Relaxed structures: P4/mmm TaRu(101) on P4/nmm Bi2OS2(001)

6 cells of TaRu(101) on 5 of Bi2OS2(001), with [010] along [120]; the film is strained by −2.8% and −3.2% in the plane and +3.3% along its normal. The learned potential PET-MAD placed the film on the substrate, for up to three pairs of terminations. DFT then relaxed up to 6 Å on each side of the interface, with the rest of the substrate held and the rest of the film rigid, and the same atoms of each slab alone.

The interface (40 Bi, 20 O, 36 Ru, 40 S and 36 Ta atoms), relaxed in r2SCAN+rVV10:
172
Lattice="3.9508 7.9017 0 -7.9017 3.9508 0 0 0 53.76" pbc="T T F"
S -3.947 1.98 6.939
S 0.004 1.979 6.939
S -3.947 5.93 6.939
S 0.004 5.93 6.939
S -3.947 9.881 6.939
Bi -5.934 3.952 7.283
Bi -1.984 3.952 7.283
Bi 1.967 3.952 7.283
Bi -1.984 7.903 7.283
Bi 1.967 7.903 7.283
S -5.926 3.952 9.768
S -1.975 3.952 9.768
S 1.976 3.952 9.768
S -1.975 7.903 9.768
S 1.976 7.903 9.768
Bi -3.951 1.975 11.103
Bi 0 1.975 11.103
Bi -3.951 5.926 11.103
Bi 0 5.926 11.103
Bi -3.951 9.877 11.103
O 0 0 12.358
O -1.975 1.975 12.358
O -3.951 3.951 12.358
O 0 3.951 12.358
O -5.926 5.926 12.358
O -1.975 5.926 12.358
O 1.975 5.926 12.358
O -3.951 7.902 12.358
O 0 7.902 12.358
O -1.975 9.877 12.358
Bi -5.926 3.951 13.612
Bi -1.975 3.951 13.612
Bi 1.975 3.951 13.612
Bi -1.975 7.902 13.612
Bi 1.975 7.902 13.612
S -3.951 1.975 14.964
S 0 1.975 14.964
S -3.951 5.926 14.964
S 0 5.926 14.964
S -3.951 9.877 14.964
Bi -3.951 1.975 17.468
Bi 0 1.975 17.468
Bi -3.951 5.926 17.468
Bi 0 5.926 17.468
Bi -3.951 9.877 17.468
S -5.926 3.951 17.829
S -1.975 3.951 17.829
S 1.975 3.951 17.829
S -1.975 7.902 17.829
S 1.975 7.902 17.829
S -3.951 1.975 20.806
S 0 1.975 20.806
S -3.951 5.926 20.806
S 0 5.926 20.806
S -3.951 9.877 20.806
Bi -5.926 3.951 21.168
Bi -1.975 3.951 21.168
Bi 1.975 3.951 21.168
Bi -1.975 7.902 21.168
Bi 1.975 7.902 21.168
S -5.926 3.951 23.671
S -1.975 3.951 23.671
S 1.975 3.951 23.671
S -1.975 7.902 23.671
S 1.975 7.902 23.671
Bi -3.951 1.975 25.023
Bi 0 1.975 25.023
Bi -3.951 5.926 25.023
Bi 0 5.926 25.023
Bi -3.951 9.877 25.023
O 0 0 26.278
O -1.975 1.975 26.278
O -3.951 3.951 26.278
O 0 3.951 26.278
O -5.926 5.926 26.278
O -1.975 5.926 26.278
O 1.975 5.926 26.278
O -3.951 7.902 26.278
O 0 7.902 26.278
O -1.975 9.877 26.278
Bi -5.926 3.951 27.533
Bi -1.975 3.951 27.533
Bi 1.975 3.951 27.533
Bi -1.975 7.902 27.533
Bi 1.975 7.902 27.533
S -0.155 1.982 29.003
S -0.1 5.932 29.029
S -3.874 6.003 29.032
S -3.807 9.855 29.013
S 0.057 9.809 29.119
Bi -1.977 6.193 30.753
Bi -2.035 9.512 30.8
Bi -1.888 2.382 30.859
Bi 1.393 3.255 32.364
Bi 0.099 0.412 32.589
S -4.377 5.851 33.154
S -4.082 2.465 33.336
S -1.07 4.133 33.326
S 0.557 6.926 33.284
S -3.427 8.858 33.306
Ta 0.793 5.031 34.844
Ta -0.483 2.368 34.912
Ta -3.117 7.016 34.944
Ta -1.807 9.612 34.928
Ta -4.443 4.257 34.964
Ta 2.139 7.629 34.953
Ru -5.766 6.649 35.228
Ru -7.019 3.996 35.347
Ru -4.565 9.357 35.329
Ru -2.975 1.957 35.374
Ru -1.934 4.73 35.407
Ru -0.619 7.356 35.357
Ru -5.064 3.002 37.446
Ru 0.217 3.653 37.371
Ta -6.385 5.311 37.407
Ru -3.772 5.654 37.431
Ta -1.088 5.96 37.432
Ru 1.518 6.303 37.421
Ta -5.06 7.938 37.377
Ru -2.442 8.267 37.446
Ta 0.199 8.603 37.44
Ta -3.743 10.573 37.426
Ru -1.109 1.032 37.46
Ta -2.434 3.333 37.45
Ru -5.713 6.625 39.647
Ru -3.077 2.011 39.684
Ru -7.028 3.991 39.665
Ru -1.748 4.642 39.667
Ru -0.433 7.274 39.679
Ru -4.395 9.251 39.651
Ta -0.414 2.332 39.774
Ta -4.374 4.31 39.784
Ta 0.906 4.956 39.774
Ta -3.053 6.936 39.779
Ta 2.217 7.594 39.777
Ta -1.738 9.57 39.788
Ru -0.777 0.862 42.07
Ru -4.728 2.838 42.07
Ta -2.095 3.167 42.07
Ru 0.54 3.496 42.07
Ta -6.046 5.143 42.07
Ru -3.411 5.472 42.07
Ta -0.778 5.801 42.07
Ru 1.857 6.13 42.07
Ta -4.729 7.777 42.07
Ru -2.094 8.106 42.07
Ta 0.539 8.435 42.07
Ta -3.412 10.411 42.07
Ta 0.297 1.977 44.399
Ta -3.654 3.953 44.399
Ta 1.614 4.611 44.399
Ta -2.337 6.586 44.399
Ta 2.93 7.245 44.399
Ta -1.02 9.22 44.399
Ru -2.311 1.633 44.52
Ru -6.262 3.608 44.52
Ru -0.994 4.267 44.52
Ru -4.945 6.242 44.52
Ru 0.323 6.901 44.52
Ru -3.628 8.876 44.52
Ru -0.341 0.649 46.542
Ru -4.292 2.624 46.542
Ru 0.976 3.283 46.542
Ru -2.975 5.258 46.542
Ru 2.293 5.916 46.542
Ru -1.658 7.892 46.542
Ta -1.67 2.964 46.792
Ta -5.621 4.939 46.792
Ta -0.353 5.598 46.792
Ta -4.304 7.573 46.792
Ta 0.964 8.232 46.792
Ta -2.987 10.207 46.792

The strained slab of P4/mmm TaRu(101) alone (36 Ru and 36 Ta atoms), relaxed in r2SCAN+rVV10:
72
Lattice="3.9508 7.9017 0 -7.9017 3.9508 0 0 0 25.6" pbc="T T F"
Ta -0.29 2.307 6.916
Ta -4.241 4.282 6.916
Ta 1.027 4.941 6.916
Ta -2.924 6.916 6.916
Ta 2.344 7.575 6.916
Ta -1.607 9.55 6.916
Ru -2.921 1.977 7.152
Ru -6.872 3.952 7.152
Ru -1.604 4.611 7.152
Ru -5.555 6.586 7.152
Ru -0.287 7.244 7.151
Ru -4.238 9.22 7.152
Ru -0.964 0.999 9.293
Ru -4.915 2.974 9.293
Ta -2.272 3.298 9.268
Ru 0.353 3.632 9.293
Ta -6.223 5.274 9.268
Ru -3.598 5.608 9.293
Ta -0.955 5.932 9.268
Ru 1.67 6.266 9.293
Ta -4.906 7.908 9.268
Ru -2.281 8.242 9.293
Ta 0.362 8.566 9.268
Ta -3.589 10.542 9.268
Ru -2.904 1.968 11.533
Ru -6.854 3.943 11.534
Ru -1.586 4.602 11.534
Ru -5.537 6.577 11.533
Ru -0.269 7.236 11.533
Ru -4.22 9.211 11.534
Ta -0.245 2.285 11.66
Ta -4.196 4.261 11.66
Ta 1.072 4.919 11.66
Ta -2.879 6.894 11.66
Ta 2.388 7.553 11.66
Ta -1.562 9.528 11.66
Ru -0.574 0.804 13.955
Ru -4.525 2.779 13.955
Ta -1.892 3.109 13.955
Ru 0.743 3.438 13.955
Ta -5.843 5.085 13.955
Ru -3.208 5.413 13.955
Ta -0.575 5.743 13.955
Ru 2.06 6.072 13.955
Ta -4.526 7.718 13.955
Ru -1.891 8.047 13.955
Ta 0.742 8.377 13.955
Ta -3.209 10.352 13.955
Ta 0.5 1.919 16.284
Ta -3.451 3.894 16.284
Ta 1.817 4.553 16.284
Ta -2.134 6.528 16.284
Ta 3.133 7.187 16.284
Ta -0.817 9.162 16.284
Ru -2.108 1.574 16.404
Ru -6.059 3.55 16.404
Ru -0.791 4.208 16.404
Ru -4.742 6.184 16.404
Ru 0.526 6.842 16.404
Ru -3.425 8.818 16.404
Ru -0.138 0.59 18.426
Ru -4.089 2.566 18.426
Ru 1.179 3.224 18.426
Ru -2.772 5.2 18.426
Ru 2.495 5.858 18.426
Ru -1.455 7.833 18.426
Ta -1.467 2.906 18.677
Ta -5.418 4.881 18.677
Ta -0.15 5.539 18.677
Ta -4.101 7.515 18.677
Ta 1.167 8.173 18.677
Ta -2.784 10.149 18.677
